Relaxed point defects in SrSn (Cmcm)

Each is one defect in a periodic cell, named by the atoms that it adds and removes. Nearby atoms may have rearranged, and its site needn't be the most stable one. Unless it was free, the lattice is the bulk crystal's, which may come from another functional.

One Sr vacancy (Sn24Sr23), relaxed in r2SCAN:
47
Lattice="0 12.0829 0 -7.6418 6.0415 -9.0667 0 -24.1658 18.1334" pbc="T T T"
Sn -5.085 6.965 -5.662
Sr -5.153 10.412 -5.722
Sr -5.093 1.636 -3.399
Sn -5.067 5.079 -3.391
Sr -5.105 -1.638 -1.143
Sn -2.557 0.923 -1.138
Sr -2.488 4.371 -1.078
Sn -5.092 6.971 -1.138
Sn -2.621 -0.942 1.133
Sr -5.093 1.608 1.133
Sn -5.089 5.082 1.133
Sn 0 5.208 1.133
Sr -2.555 7.701 1.133
Sr 0 -1.494 3.312
Sr -2.488 4.371 3.345
Sn -5.092 -5.112 3.405
Sr -5.105 -1.638 3.41
Sn -2.557 0.923 3.405
Sn 0 7.08 3.416
Sn 0 -6.963 5.644
Sr 0 1.624 5.639
Sr -5.093 -10.447 5.665
Sn -5.067 -7.004 5.658
Sr -2.549 -4.405 5.668
Sn -2.574 -0.962 5.676
Sn -2.55 -11.153 7.928
Sr -2.537 -7.679 7.924
Sn -5.085 -5.118 7.929
Sn 0 -5.114 7.937
Sr 0 -1.639 7.918
Sr -5.153 -13.754 7.988
Sn -2.553 -13.042 10.2
Sr 0 -10.474 10.2
Sr -5.087 -10.423 10.2
Sn -5.021 -6.984 10.2
Sn 0 -7.001 10.2
Sr -2.549 -4.433 10.2
Sr 0 -13.722 12.482
Sn -2.55 -11.153 12.472
Sr -2.537 -7.679 12.476
Sn 0 -5.114 12.463
Sr -2.549 -16.488 14.732
Sn -2.574 -13.045 14.725
Sn 0 -19.046 14.757
Sr 0 -10.458 14.761
Sn 0 -17.086 16.984
Sr 0 -13.577 17.088

One Sn vacancy (Sn23Sr24), relaxed in r2SCAN:
47
Lattice="0 12.0829 0 -7.6418 6.0415 -9.0667 0 -24.1658 18.1334" pbc="T T T"
Sn -5.097 7.015 -5.672
Sr -5.096 10.468 -5.58
Sr -5.151 1.63 -3.428
Sn -5.104 5.112 -3.397
Sr -2.546 4.426 -1.22
Sr -5.079 -1.621 -1.123
Sn -2.545 0.973 -1.128
Sn -5.082 7.014 -1.126
Sn -2.527 -0.949 1.133
Sr 0 1.538 1.133
Sr -5.074 1.662 1.133
Sn -5.016 5.099 1.133
Sr -2.466 7.642 1.133
Sn 0 6.814 3.346
Sn -5.082 -5.069 3.393
Sr 0 -1.704 3.432
Sr -5.079 -1.621 3.39
Sn -2.545 0.973 3.395
Sr -2.546 4.426 3.487
Sr -2.491 -4.411 5.639
Sr -5.151 -10.452 5.694
Sn -5.104 -6.971 5.664
Sn 0 -6.986 5.732
Sn -2.538 -0.929 5.669
Sr 0 1.629 5.692
Sr -5.096 -13.698 7.847
Sn -2.56 -11.11 7.941
Sr -2.562 -7.662 7.943
Sn -5.097 -5.068 7.939
Sn 0 -5.091 7.975
Sr 0 -1.613 7.957
Sn -2.626 -13.025 10.2
Sr -5.176 -10.483 10.2
Sr 0 -10.432 10.2
Sn -5.115 -6.99 10.2
Sn 0 -6.979 10.2
Sr -2.568 -4.379 10.2
Sr 0 -13.696 12.443
Sn 0 -5.091 12.425
Sn -2.56 -11.11 12.459
Sr -2.562 -7.662 12.457
Sn 0 -19.069 14.668
Sn -2.538 -13.012 14.731
Sr 0 -10.454 14.708
Sr -2.491 -16.494 14.761
Sr 0 -13.787 16.968
Sn 0 -17.352 17.054
